Relaxed crystal structures

PaNiSi (P63/mmc), relaxed in r2SCAN:
{"group": "P6_3/mmc", "cell": {"a": 3.977, "c": 7.746}, "sites": [["Pa", "2a", 0, 0, 0], ["Ni", "2c", "1/3", "2/3", 0.25], ["Si", "2d", "1/3", "2/3", 0.75]]}

PaPtSi (I41md), relaxed in r2SCAN:
{"group": "I4_1md", "cell": {"a": 4.039, "c": 14.56}, "sites": [["Pa", "4a", 0, 0, 0], ["Pt", "4a", 0, 0, 0.4179], ["Si", "4a", 0, 0, 0.5825]]}

PaNiSi (P-6m2), relaxed in r2SCAN:
{"group": "P-6m2", "cell": {"a": 3.994, "c": 3.818}, "sites": [["Pa", "1a", 0, 0, 0], ["Ni", "1d", "1/3", "2/3", 0.5], ["Si", "1f", "2/3", "1/3", 0.5]]}

PaPtSi (P63/mmc), relaxed in r2SCAN:
{"group": "P6_3/mmc", "cell": {"a": 4.166, "c": 7.896}, "sites": [["Pa", "2a", 0, 0, 0], ["Pt", "2c", "1/3", "2/3", 0.25], ["Si", "2d", "1/3", "2/3", 0.75]]}

PaPtSi (P-3m1), relaxed in r2SCAN:
{"group": "P-3m1", "cell": {"a": 4.143, "c": 7.973}, "sites": [["Pa", "1a", 0, 0, 0], ["Pa", "1b", 0, 0, 0.5], ["Pt", "2d", "1/3", "2/3", 0.2724], ["Si", "2d", "1/3", "2/3", 0.7712]]}

PaNiSi (P-3m1), relaxed in r2SCAN:
{"group": "P-3m1", "cell": {"a": 3.963, "c": 7.789}, "sites": [["Pa", "1a", 0, 0, 0], ["Pa", "1b", 0, 0, 0.5], ["Ni", "2d", "1/3", "2/3", 0.2708], ["Si", "2d", "1/3", "2/3", 0.7602]]}

PaNiSi (I41md), relaxed in r2SCAN:
{"group": "I4_1md", "cell": {"a": 3.914, "c": 13.781}, "sites": [["Pa", "4a", 0, 0, 0], ["Ni", "4a", 0, 0, 0.4161], ["Si", "4a", 0, 0, 0.5828]]}
